Relaxed structures from a DFT study of interstitial H in amorphous Ga-Zn oxide (Ga:Zn = 2:1)

They can include metastable forms and reference structures, such as a clean host or a free molecule. Learned potentials proposed many of the starting structures, and made any amorphous part.

A periodic cell (Ga48HO96Zn24, charge -1), relaxed in HSE06:
169
Lattice="12.7882 0 0 0 12.7882 0 0 0 12.7882" pbc="T T T"
O 12.627 1.532 0.035
O 8.459 10.694 0.018
O 8.9 6.088 0.171
Ga 2.348 7.678 0.202
O 5.919 5.43 0.258
Ga 5.543 3.612 0.356
Zn 5.128 9.098 0.467
O 0.938 6.558 0.599
O 11.096 12.078 0.597
O 3.578 0.541 0.787
O 6.885 2.481 0.839
Zn 7.211 6.903 0.751
Ga 0.043 12.691 0.899
Ga 12.266 3.037 1.099
O 4.094 7.499 1.066
O 11.078 9.301 1.197
O 1.587 9.035 1.254
O 7.944 0.178 1.434
Zn 2.525 4.418 1.358
Ga 4.285 11.743 1.376
Zn 12.524 7.98 1.54
O 5.803 10.705 1.487
O 4.251 3.354 1.65
O 10.857 4.191 1.558
Ga 7.569 11.135 1.562
Zn 9.944 0.425 1.674
Ga 9.827 5.717 1.699
O 1.018 3.436 1.982
Ga 3.84 1.689 2.222
H 8.812 2.154 2.312
Ga 6.981 1.485 2.446
O 11.275 1.821 2.352
O 10.823 7.029 2.44
O 7.986 7.695 2.469
Zn 9.658 8.93 2.535
O 5.329 0.6 2.679
O 0.492 12.586 2.691
Ga 9.939 3.136 2.826
O 2.759 5.71 2.804
Ga 4.195 6.812 2.789
O 3.242 11.32 2.829
Zn 2.449 9.395 2.92
O 8.394 10.44 3.04
O 8.913 4.842 3.095
O 5.805 6.039 3.15
Zn 6.92 4.507 3.526
O 10.245 12.457 3.465
O 0.412 7.489 3.628
O 3.976 8.461 3.621
O 2.724 1.834 3.656
Zn 0.954 2.976 3.841
Ga 1.837 11.947 3.839
Ga 11.898 0.272 3.856
O 7.013 2.673 3.896
Ga 7.047 7.224 3.928
Ga 1.527 6.115 4.098
Ga 11.463 7.289 4.149
O 1.279 10.211 4.208
O 10.844 9.069 4.292
O 7.573 0.201 4.372
Ga 8.889 11.637 4.368
Zn 5.6 12.509 4.39
O 12.486 1.765 4.75
O 0.489 4.718 4.718
O 9.721 3.153 4.821
Ga 12.425 10.037 4.932
O 7.611 5.795 5.094
Ga 8.178 1.808 5.181
Ga 9.3 5.016 5.205
Ga 4.697 9.061 5.186
O 5.336 10.814 5.246
O 10.901 5.984 5.329
Ga 3.119 1.526 5.441
O 2.766 6.496 5.409
O 6.173 7.959 5.359
O 12.246 11.847 5.354
O 2.017 0.016 5.479
O 4.866 1.021 5.711
Ga 11.116 2.083 5.894
O 9.231 11.014 6.045
O 9.655 0.959 6.082
Zn 3.236 4.813 6.158
O 2.622 3.045 6.296
Ga 12.354 5.057 6.344
O 12.231 8.908 6.377
Zn 10.217 9.342 6.356
Zn 6.346 6.301 6.568
O 3.633 9.001 6.72
O 7.368 2.436 6.765
Ga 0.684 12.67 6.871
O 11.67 3.433 6.971
Ga 5.555 11.165 7.033
O 4.907 5.141 7.138
Zn 2.219 7.309 7.071
Ga 5.9 1.368 7.19
O 9.027 4.967 7.156
O 1.178 5.463 7.332
Ga 10.076 12.297 7.256
O 11.858 0.804 7.383
O 9.224 7.982 7.359
O 6.619 12.505 7.631
O 1.062 11.044 7.733
O 3.895 11.623 7.741
O 6.228 9.666 7.808
Ga 2.712 10.165 7.915
Ga 8.382 3.462 7.992
Ga 12.616 9.614 8.027
O 10.979 10.791 7.962
O 1.892 0.956 8.064
O 11.575 5.921 8.068
Zn 2.009 2.912 8.17
Ga 9.832 6.386 8.167
Ga 7.728 8.686 8.191
Zn 4.896 8.33 8.348
O 6.659 7.161 8.36
O 1.477 8.636 8.405
O 4.778 1.691 8.595
Ga 11.688 2.307 8.599
O 3.451 7.015 8.703
Ga 3.478 0.344 8.756
O 9.776 2.557 8.834
Ga 4.302 5.374 8.851
O 9.207 12.527 8.925
Ga 0.317 5.333 8.95
O 0.286 3.477 9.284
O 7.177 3.824 9.274
O 3.107 4.069 9.332
O 11.527 8.798 9.324
Zn 7.3 11.93 9.424
O 8.407 9.821 9.511
O 3.658 9.603 9.585
Ga 10.253 10.16 9.579
Zn 7.157 5.719 9.738
O 9.04 6.313 9.871
Ga 9.089 1.261 9.974
Zn 6.005 2.437 10.007
Ga 2.462 8.049 10.011
O 11.95 1.341 10.179
O 5.325 5.653 10.345
O 0.907 6.31 10.352
O 3.638 12.434 10.445
O 7.27 1.003 10.451
O 6.304 10.8 10.75
Zn 12.433 8.114 10.789
Ga 4.465 10.821 10.79
O 2.088 2.144 11.148
Ga 0.272 2.44 11.139
Ga 3.27 3.521 11.082
O 10.867 11.014 11.053
O 1.326 8.809 11.348
Zn 11.139 0.122 11.486
O 4.947 2.916 11.531
Ga 9.68 6.936 11.519
O 3.475 7.512 11.5
Ga 7.689 9.58 11.453
O 9.429 8.737 11.595
O 9.574 1.277 11.731
O 11.468 6.778 11.803
Zn 2.597 0.445 11.909
Ga 0.171 5.698 11.982
Ga 4.571 6.113 11.982
O 12.621 3.95 12.134
O 3.12 4.89 12.31
O 6.596 8.311 12.281
Zn 7.77 1.226 12.414
O 1.167 12.017 12.449
Zn 1.774 10.288 12.513
O 3.839 10.521 12.56
Ga 10.335 10.302 12.681

A periodic cell (Ga48HO96Zn24, charge -1), relaxed in r2SCAN:
169
Lattice="12.7882 0 0 0 12.7882 0 0 0 12.7882" pbc="T T T"
Ga 10.521 10.356 0.02
O 12.447 1.601 0.175
H 7.861 2.477 0.167
O 8.896 6.493 0.173
Ga 2.326 7.678 0.217
Ga 5.634 3.525 0.265
O 5.977 5.341 0.287
O 8.584 10.262 0.25
O 0.932 6.47 0.583
Zn 5.068 9.053 0.746
O 3.708 0.697 0.826
O 7.087 2.435 0.777
Zn 7.08 6.863 0.783
O 11.199 11.846 0.831
Ga 0.012 12.733 0.858
Zn 9.864 0.47 1.023
Ga 11.889 3.189 1.107
Zn 2.008 4.735 1.202
O 4.022 7.438 1.169
O 10.952 8.967 1.154
O 1.586 9.042 1.321
O 7.871 12.71 1.259
Ga 4.355 11.844 1.445
Zn 12.606 8.094 1.599
O 10.317 2.197 1.729
Ga 9.655 5.89 1.703
O 5.785 10.654 1.659
Ga 7.58 10.932 1.695
O 0.77 3.49 1.887
O 10.923 4.621 1.94
O 4.941 3.317 1.983
Ga 7.099 1.186 2.341
Ga 3.982 1.791 2.304
O 8.28 4.798 2.375
O 7.434 7.889 2.385
Zn 9.357 8.79 2.421
O 5.382 0.552 2.716
O 0.431 12.672 2.703
Ga 9.472 3.42 2.786
O 2.605 5.652 2.8
Zn 6.472 4.308 2.864
Ga 4.036 6.78 2.925
Zn 2.497 9.536 2.944
O 3.244 11.455 2.863
O 9.988 7.082 3.056
O 8.453 10.328 3.169
O 10.134 12.65 3.297
O 5.56 5.917 3.41
O 0.153 7.378 3.434
O 7.752 2.5 3.481
O 2.737 1.983 3.621
O 3.928 8.505 3.648
Zn 0.915 3.026 3.724
Ga 1.811 12.099 3.83
Ga 11.796 0.1 3.917
Ga 6.901 7.128 3.938
Ga 1.36 6.107 4.066
O 1.265 10.352 4.171
O 7.518 0.078 4.331
O 12.279 1.837 4.346
Ga 11.312 7.375 4.277
Ga 8.992 11.659 4.319
Zn 5.551 12.45 4.447
O 9.822 3.581 4.666
O 10.96 9.142 4.693
O 0.443 4.68 4.769
Ga 8.244 1.632 5.12
O 7.722 5.93 5.105
Ga 12.584 9.988 5.15
O 2.608 6.614 5.326
Ga 4.636 9.042 5.252
O 5.262 10.798 5.309
Ga 3.116 1.693 5.433
O 6.079 7.917 5.415
O 12.074 11.789 5.437
O 1.972 0.185 5.489
Ga 9.332 5.203 5.452
O 4.877 1.169 5.603
Ga 11.098 2.431 5.566
O 10.96 6.117 5.565
O 9.848 1.118 5.893
O 9.303 11.2 6.039
Zn 3.057 4.994 6.275
O 2.585 3.133 6.38
Ga 12.388 5.109 6.434
O 0.238 8.684 6.391
Zn 10.023 9.436 6.426
O 7.446 2.449 6.607
Zn 6.362 6.26 6.576
O 3.544 9.012 6.778
O 11.698 3.433 6.929
Zn 1.939 7.601 6.891
Ga 10.623 12.282 7.022
Ga 5.935 1.46 7.093
O 4.834 5.202 7.14
Ga 5.624 11.163 7.08
Ga 0.943 12.774 7.101
O 9.021 4.964 7.267
O 12.093 0.809 7.353
O 1.239 5.55 7.373
O 6.723 12.577 7.363
O 9.26 7.968 7.462
O 6.147 9.613 7.835
O 11.143 10.505 7.767
O 1.159 11.068 7.775
O 3.991 11.66 7.824
Ga 8.447 3.355 8.013
Ga 12.716 9.507 8.043
Ga 2.801 10.209 8.065
Zn 1.997 2.926 8.247
O 11.631 5.867 8.158
Ga 9.894 6.357 8.242
Ga 7.721 8.729 8.233
O 2.064 0.979 8.253
Zn 4.907 8.212 8.272
O 6.715 7.144 8.397
O 4.882 1.73 8.555
Ga 11.632 2.274 8.571
O 1.567 8.737 8.664
O 9.897 12.629 8.707
O 3.488 7.029 8.779
Zn 8.047 12.3 8.762
Ga 3.674 0.369 8.868
Ga 4.312 5.37 8.893
O 9.809 2.629 8.997
Ga 0.392 5.296 9.011
O 8.471 10.261 8.966
O 7.048 3.782 9.077
O 0.297 3.443 9.277
O 11.554 8.595 9.28
O 3.101 4.077 9.414
Ga 10.197 9.873 9.524
Zn 7.176 5.628 9.685
O 3.792 9.679 9.749
O 9.094 6.035 9.891
Zn 6.1 2.357 10.013
O 7.418 0.914 10.137
Ga 2.626 8.1 10.093
O 11.975 1.316 10.17
O 5.362 5.56 10.402
O 0.881 6.264 10.453
Zn 10.762 12.658 10.483
O 3.846 12.525 10.587
Ga 8.907 2.204 10.85
Zn 12.572 8.153 10.765
O 9.02 8.639 10.851
O 10.886 10.742 11.027
Ga 4.594 10.87 10.969
Ga 3.269 3.489 11.14
O 6.47 10.929 11.236
O 1.996 2.204 11.331
Ga 0.149 2.39 11.273
Ga 9.637 6.977 11.376
O 4.95 2.771 11.534
O 1.42 8.797 11.487
O 3.492 7.412 11.572
Ga 7.565 9.433 11.664
Zn 7.638 12.508 11.682
O 9.425 0.491 11.807
O 11.406 6.966 11.814
Zn 2.676 0.522 11.978
Ga 12.742 5.719 11.979
Ga 4.627 6.07 12.037
O 12.286 3.979 12.117
O 6.356 8.232 12.32
O 3.27 4.747 12.494
O 1.266 12.094 12.517
Zn 1.825 10.345 12.591
O 3.866 10.579 12.704

A periodic cell (Ga48HO96Zn24, charge -1), relaxed in HSE06:
169
Lattice="12.7882 0 0 0 12.7882 0 0 0 12.7882" pbc="T T T"
Ga 10.515 10.37 0.018
O 12.451 1.595 0.19
H 7.85 2.493 0.169
O 8.889 6.475 0.169
Ga 2.32 7.674 0.217
Ga 5.624 3.522 0.258
O 5.953 5.34 0.286
O 8.582 10.278 0.259
O 0.932 6.462 0.567
Zn 5.066 9.062 0.731
O 3.723 0.695 0.833
O 7.08 2.444 0.775
Zn 7.073 6.866 0.761
O 11.201 11.851 0.831
Ga 0.012 12.73 0.873
Zn 9.866 0.478 1.01
Ga 11.879 3.187 1.111
O 10.948 8.979 1.14
Zn 1.998 4.747 1.209
O 4.001 7.471 1.185
O 1.577 9.04 1.314
O 7.868 12.721 1.266
Ga 4.348 11.84 1.448
Zn 12.601 8.106 1.601
O 10.32 2.194 1.739
Ga 9.631 5.88 1.707
O 5.785 10.666 1.653
Ga 7.576 10.948 1.698
O 0.755 3.499 1.887
O 10.897 4.613 1.928
O 4.944 3.307 1.978
Ga 7.094 1.198 2.331
Ga 3.989 1.784 2.312
O 8.268 4.783 2.381
O 7.436 7.868 2.383
Zn 9.344 8.787 2.395
O 5.39 0.56 2.725
O 0.428 12.671 2.716
Ga 9.467 3.413 2.788
O 2.601 5.668 2.803
Zn 6.452 4.325 2.851
Ga 4.027 6.798 2.926
Zn 2.49 9.54 2.938
O 3.231 11.461 2.858
O 9.993 7.086 3.036
O 8.448 10.327 3.161
O 10.142 12.63 3.308
O 5.546 5.93 3.411
O 0.141 7.37 3.43
O 7.775 2.472 3.483
O 2.747 1.991 3.622
Zn 0.907 3.026 3.72
O 3.908 8.507 3.669
Ga 1.803 12.092 3.837
Ga 11.794 0.099 3.929
Ga 6.897 7.125 3.935
Ga 1.354 6.112 4.066
O 1.257 10.35 4.166
O 12.275 1.835 4.348
Ga 11.302 7.368 4.267
Ga 8.996 11.645 4.32
O 7.524 0.058 4.351
Zn 5.565 12.454 4.458
O 9.826 3.592 4.658
O 10.977 9.127 4.71
O 0.446 4.685 4.768
Ga 8.248 1.607 5.121
O 7.726 5.936 5.101
Ga 12.588 9.988 5.157
O 2.59 6.614 5.331
Ga 4.638 9.044 5.256
O 5.253 10.798 5.314
Ga 3.117 1.692 5.43
O 6.077 7.918 5.406
O 12.084 11.785 5.439
O 1.971 0.187 5.487
Ga 9.329 5.201 5.452
O 4.873 1.167 5.609
Ga 11.092 2.441 5.555
O 10.957 6.111 5.553
O 9.858 1.121 5.884
O 9.322 11.196 6.036
Zn 3.054 4.995 6.269
O 2.591 3.131 6.372
Ga 12.385 5.106 6.427
O 0.258 8.711 6.411
Zn 10.041 9.434 6.438
O 7.453 2.428 6.604
Zn 6.361 6.262 6.57
O 3.558 9.012 6.788
O 11.702 3.43 6.916
Zn 1.936 7.61 6.895
Ga 10.633 12.279 7.022
Ga 5.939 1.449 7.09
O 4.824 5.217 7.142
Ga 5.625 11.154 7.081
Ga 0.952 12.778 7.107
O 9.016 4.958 7.262
O 12.102 0.802 7.361
O 1.223 5.554 7.373
O 6.718 12.568 7.359
O 9.264 7.963 7.465
O 6.164 9.61 7.826
O 11.155 10.51 7.77
O 1.176 11.079 7.79
O 4.001 11.651 7.837
Ga 8.454 3.343 8.006
O 11.618 5.866 8.149
Ga 12.736 9.531 8.057
Ga 2.812 10.207 8.069
O 2.08 0.978 8.246
Zn 1.997 2.926 8.239
Ga 9.883 6.347 8.239
Ga 7.73 8.725 8.23
Zn 4.92 8.212 8.273
O 6.72 7.146 8.392
O 4.891 1.716 8.55
Ga 11.635 2.272 8.568
O 1.587 8.754 8.679
O 9.896 12.621 8.696
O 3.498 7.036 8.797
Zn 8.047 12.302 8.757
Ga 3.681 0.366 8.867
Ga 4.301 5.372 8.892
O 9.818 2.629 8.98
Ga 0.371 5.285 9.001
O 8.482 10.243 8.975
O 7.057 3.774 9.064
O 0.295 3.438 9.256
O 11.581 8.63 9.291
O 3.107 4.069 9.413
Ga 10.21 9.883 9.529
Zn 7.178 5.617 9.672
O 3.815 9.687 9.759
O 9.091 6.053 9.89
Zn 6.104 2.354 10.008
O 7.414 0.906 10.13
Ga 2.661 8.126 10.103
O 11.977 1.323 10.172
O 5.361 5.551 10.39
O 0.85 6.235 10.453
Zn 10.745 12.675 10.476
O 3.844 12.525 10.586
Zn 12.597 8.104 10.747
Ga 8.901 2.239 10.866
O 9.03 8.646 10.877
O 10.872 10.76 11.03
Ga 4.607 10.883 10.973
Ga 3.261 3.477 11.135
O 6.476 10.935 11.241
O 1.988 2.199 11.336
Ga 0.143 2.374 11.292
Ga 9.634 6.98 11.382
O 4.946 2.776 11.529
O 1.437 8.785 11.485
O 3.496 7.398 11.582
Ga 7.576 9.448 11.671
Zn 7.634 12.532 11.684
O 9.419 0.507 11.808
O 11.402 6.955 11.811
Zn 2.677 0.517 11.987
Ga 12.725 5.702 11.983
Ga 4.612 6.039 12.013
O 12.278 3.964 12.121
O 6.367 8.252 12.32
O 3.263 4.731 12.489
O 1.27 12.092 12.541
Zn 1.826 10.341 12.583
O 3.869 10.589 12.7

A periodic cell (Ga48HO96Zn24, charge -1), relaxed in r2SCAN:
169
Lattice="12.7882 0 0 0 12.7882 0 0 0 12.7882" pbc="T T T"
O 12.427 1.54 0.123
Ga 5.671 3.418 0.222
Zn 7.132 6.876 0.18
Ga 2.398 7.696 0.174
O 5.989 5.283 0.329
O 11.766 9.222 0.333
Zn 5.221 9.086 0.418
O 1.017 6.456 0.548
O 7.071 2.298 0.601
H 8.458 8.565 0.717
O 11.097 11.964 0.689
O 3.707 0.707 0.813
O 4.198 7.458 1.028
Ga 0.013 12.706 0.967
Ga 11.921 3.184 1.118
Zn 1.985 4.74 1.257
O 7.724 8.393 1.338
O 1.748 9.021 1.319
Ga 4.334 11.817 1.342
O 7.983 0.036 1.43
O 5.807 10.695 1.467
Ga 7.608 10.964 1.516
Ga 9.651 5.892 1.62
Zn 12.706 8.13 1.563
Zn 9.922 0.366 1.651
O 10.472 2.167 1.917
O 0.795 3.427 1.922
O 10.917 4.618 1.927
O 5.009 3.304 1.983
Ga 6.993 1.377 2.24
Ga 3.992 1.788 2.317
O 8.352 4.866 2.519
Zn 6.451 4.614 2.581
O 10.151 7.392 2.573
O 5.396 0.572 2.734
Ga 9.514 3.43 2.845
O 2.675 5.777 2.758
Ga 4.146 6.885 2.815
O 3.288 11.476 2.839
O 0.416 12.624 2.773
Zn 2.596 9.557 2.918
O 8.441 10.404 3.044
Zn 8.496 8.459 3.164
O 5.702 6.159 3.34
O 0.145 7.414 3.384
O 7.9 2.4 3.463
O 10.219 12.538 3.502
O 2.744 1.974 3.629
O 3.988 8.527 3.643
Zn 0.917 3.029 3.787
Ga 1.851 12.034 3.847
Ga 1.401 6.185 4.028
Ga 11.883 0.069 4.093
Ga 11.218 7.397 4.076
O 1.318 10.278 4.168
Ga 6.992 7.168 4.344
Ga 8.869 11.604 4.348
Zn 5.518 12.369 4.409
O 12.315 1.812 4.487
O 7.451 0.006 4.559
O 9.817 3.561 4.742
O 0.427 4.757 4.69
O 10.976 9.148 4.655
Ga 8.181 1.6 5.142
Ga 12.629 9.917 5.151
O 7.512 5.635 5.328
Ga 4.548 8.944 5.332
O 5.251 10.699 5.3
Ga 3.09 1.64 5.447
O 10.846 6.132 5.392
O 2.589 6.643 5.353
O 1.953 0.13 5.482
Ga 9.237 5.167 5.505
O 12.257 11.742 5.536
O 4.832 1.059 5.637
Ga 11.049 2.414 5.624
O 5.844 7.725 5.716
O 9.783 1.104 5.968
O 9.243 11.133 6.051
O 2.493 3.112 6.305
Zn 2.996 4.987 6.281
Ga 12.338 5.156 6.332
Zn 10.045 9.39 6.368
O 0.127 8.685 6.474
O 7.376 2.398 6.659
Zn 6.172 6.062 6.737
O 3.459 9.019 6.825
O 11.753 3.449 6.921
Zn 1.882 7.603 6.905
Ga 0.775 12.648 7.019
Ga 5.891 1.335 7.122
Ga 5.526 11.094 7.067
Ga 10.335 12.329 7.108
O 4.73 4.936 7.232
O 1.185 5.515 7.303
O 11.918 0.717 7.425
O 9.125 4.922 7.35
O 9.196 7.97 7.386
O 6.623 12.469 7.554
O 11.05 10.6 7.742
O 3.896 11.618 7.805
O 6.187 9.626 7.919
O 1.073 11.036 7.902
Ga 8.382 3.363 7.984
O 1.927 0.962 8.134
O 11.624 5.99 8.083
Ga 2.714 10.153 8.143
Zn 1.986 2.912 8.19
Ga 9.878 6.424 8.245
Ga 12.656 9.504 8.151
Ga 7.667 8.584 8.254
Zn 4.834 8.27 8.445
Ga 11.727 2.274 8.533
O 6.598 7.075 8.468
O 4.812 1.681 8.56
O 1.48 8.628 8.648
O 9.802 2.432 8.736
O 3.442 6.945 8.735
Ga 3.523 0.349 8.803
O 9.405 12.345 8.818
Ga 0.359 5.333 8.94
Ga 4.228 5.303 8.954
O 0.258 3.481 9.28
O 7.178 3.756 9.257
Zn 7.317 11.868 9.299
O 3.044 3.981 9.436
Ga 10.246 10.368 9.446
O 11.519 8.915 9.52
O 8.42 9.812 9.501
O 3.707 9.582 9.696
Zn 7.117 5.644 9.76
Ga 9.213 1.097 9.875
O 8.977 6.358 9.853
Zn 6.05 2.342 9.973
Ga 2.342 7.775 10.069
O 11.963 1.344 10.171
O 7.361 0.896 10.275
O 1.12 6.144 10.361
O 5.305 5.43 10.463
O 3.644 12.476 10.509
Ga 4.491 10.842 10.815
O 6.33 10.943 10.761
O 10.847 11.102 11
Ga 0.171 2.467 11.22
Ga 3.249 3.421 11.159
O 1.976 2.144 11.314
Zn 12.249 8.637 11.273
Ga 7.657 9.634 11.341
Ga 9.729 6.974 11.415
Zn 11.23 0.137 11.545
O 4.927 2.702 11.507
O 3.46 7.306 11.495
O 1.399 8.725 11.484
O 9.608 1.164 11.645
O 11.503 6.794 11.551
O 6.398 8.318 11.816
O 9.334 8.717 11.764
Ga 0.124 5.739 11.885
Zn 2.627 0.469 11.987
Ga 4.551 5.979 12.098
O 12.411 3.999 12.152
Zn 7.835 0.905 12.27
O 3.258 4.643 12.548
Zn 1.785 10.297 12.543
Ga 10.362 10.306 12.619
O 3.85 10.581 12.6
O 1.225 12.054 12.591
O 8.484 10.786 12.692
O 8.888 6.053 12.759

A periodic cell (Ga48HO96Zn24, charge -1), relaxed in HSE06:
169
Lattice="12.7882 0 0 0 12.7882 0 0 0 12.7882" pbc="T T T"
O 12.433 1.543 0.127
O 5.952 5.331 0.222
Zn 7.116 6.869 0.239
Ga 2.411 7.692 0.185
Ga 5.691 3.496 0.307
O 11.754 9.227 0.335
Zn 5.23 9.091 0.421
O 1.018 6.461 0.534
O 7.078 2.343 0.642
H 8.432 8.589 0.719
O 11.104 11.977 0.677
O 3.693 0.699 0.825
O 4.178 7.503 1.048
Ga 0.022 12.701 0.959
Ga 11.938 3.186 1.097
Zn 1.984 4.754 1.255
O 1.749 9.021 1.319
O 7.726 8.392 1.356
Ga 4.338 11.82 1.353
O 7.986 0.072 1.451
O 5.817 10.716 1.454
Ga 7.608 11 1.533
Ga 9.672 5.92 1.616
Zn 12.715 8.145 1.565
Zn 9.931 0.371 1.651
O 10.456 2.186 1.911
O 0.797 3.431 1.915
O 10.943 4.631 1.896
O 5.032 3.291 2.052
Ga 6.965 1.392 2.258
Ga 3.991 1.785 2.316
O 8.42 4.903 2.57
O 10.183 7.413 2.562
O 5.382 0.548 2.729
Ga 9.58 3.487 2.827
O 2.685 5.775 2.761
Ga 4.189 6.843 2.793
O 3.285 11.446 2.83
O 0.429 12.604 2.764
Zn 2.632 9.517 2.919
Zn 6.581 4.382 3.062
O 8.411 10.436 3.076
Zn 8.522 8.484 3.164
O 5.743 6.085 3.291
O 0.144 7.404 3.389
O 7.699 2.552 3.502
O 10.245 12.539 3.498
O 2.749 1.978 3.629
O 4.012 8.476 3.659
Zn 0.917 3.021 3.777
Ga 1.853 11.991 3.842
Ga 1.406 6.186 4.021
Ga 11.91 0.049 4.087
Ga 11.22 7.384 4.077
O 1.323 10.24 4.151
Ga 7.004 7.122 4.301
Ga 8.877 11.652 4.353
Zn 5.551 12.386 4.429
O 7.485 0.092 4.504
O 12.309 1.797 4.479
O 9.775 3.491 4.74
O 0.434 4.755 4.682
O 10.991 9.125 4.677
Ga 8.167 1.689 5.141
Ga 12.646 9.896 5.149
O 7.469 5.522 5.254
Ga 4.586 8.937 5.33
O 5.278 10.7 5.303
Ga 3.084 1.622 5.436
O 10.826 6.083 5.351
O 2.567 6.632 5.36
O 1.956 0.111 5.464
Ga 9.219 5.132 5.479
O 12.294 11.724 5.52
O 4.833 1.065 5.648
Ga 11.05 2.366 5.634
O 5.879 7.705 5.678
O 9.747 1.106 5.972
O 9.245 11.153 6.045
O 2.483 3.085 6.299
Zn 2.961 4.96 6.251
Ga 12.331 5.132 6.316
Zn 10.049 9.411 6.374
O 0.137 8.695 6.492
O 7.359 2.414 6.679
Zn 6.153 6.058 6.709
O 3.488 9.022 6.818
O 11.729 3.438 6.906
Zn 1.899 7.607 6.913
Ga 0.769 12.636 7.004
Ga 5.882 1.335 7.138
Ga 5.523 11.086 7.075
Ga 10.289 12.341 7.14
O 4.704 4.935 7.191
O 9.085 4.935 7.325
O 1.161 5.495 7.297
O 11.901 0.717 7.402
O 9.194 7.972 7.377
O 6.611 12.469 7.552
O 11.032 10.615 7.762
O 3.896 11.619 7.798
O 6.19 9.614 7.901
O 1.083 11.039 7.9
Ga 8.377 3.374 7.994
O 1.924 0.946 8.12
O 11.599 5.969 8.061
Ga 2.727 10.148 8.14
Zn 1.976 2.895 8.188
Ga 9.861 6.42 8.23
Ga 7.665 8.581 8.244
Ga 12.67 9.525 8.156
O 6.599 7.07 8.437
Ga 11.717 2.268 8.531
Zn 4.832 8.265 8.468
O 4.815 1.669 8.581
O 9.799 2.449 8.74
O 3.416 6.941 8.722
O 1.497 8.648 8.653
Ga 3.517 0.342 8.8
O 9.368 12.383 8.825
Ga 0.331 5.324 8.925
Ga 4.184 5.287 8.902
O 0.243 3.475 9.263
O 7.189 3.754 9.272
Zn 7.318 11.905 9.309
O 3.044 3.952 9.436
O 11.55 8.925 9.523
O 8.425 9.791 9.494
Ga 10.246 10.323 9.46
Zn 7.108 5.646 9.74
O 3.732 9.593 9.687
O 8.979 6.36 9.846
Ga 9.196 1.127 9.883
Zn 6.03 2.37 10.012
Ga 2.323 7.761 10.07
O 11.968 1.343 10.165
O 7.357 0.93 10.299
O 1.092 6.145 10.339
O 5.276 5.431 10.376
O 3.649 12.472 10.501
O 6.345 10.947 10.749
Ga 4.507 10.847 10.813
O 10.811 11.108 10.995
Ga 0.179 2.459 11.214
Ga 3.262 3.405 11.167
O 1.981 2.135 11.307
Zn 12.252 8.624 11.289
Ga 7.662 9.637 11.346
Ga 9.717 6.977 11.414
Zn 11.219 0.138 11.534
O 3.46 7.317 11.491
O 1.404 8.718 11.486
O 9.615 1.193 11.642
O 4.948 2.753 11.575
O 11.492 6.786 11.555
O 9.343 8.726 11.743
O 6.417 8.33 11.832
Ga 0.121 5.742 11.877
Zn 2.628 0.456 11.987
Ga 4.533 5.954 11.999
O 12.428 3.996 12.137
Zn 7.844 0.999 12.285
O 3.222 4.663 12.514
Zn 1.809 10.292 12.546
Ga 10.36 10.309 12.618
O 3.863 10.594 12.593
O 1.218 12.044 12.579
O 8.49 10.765 12.73
O 8.891 6.072 12.771
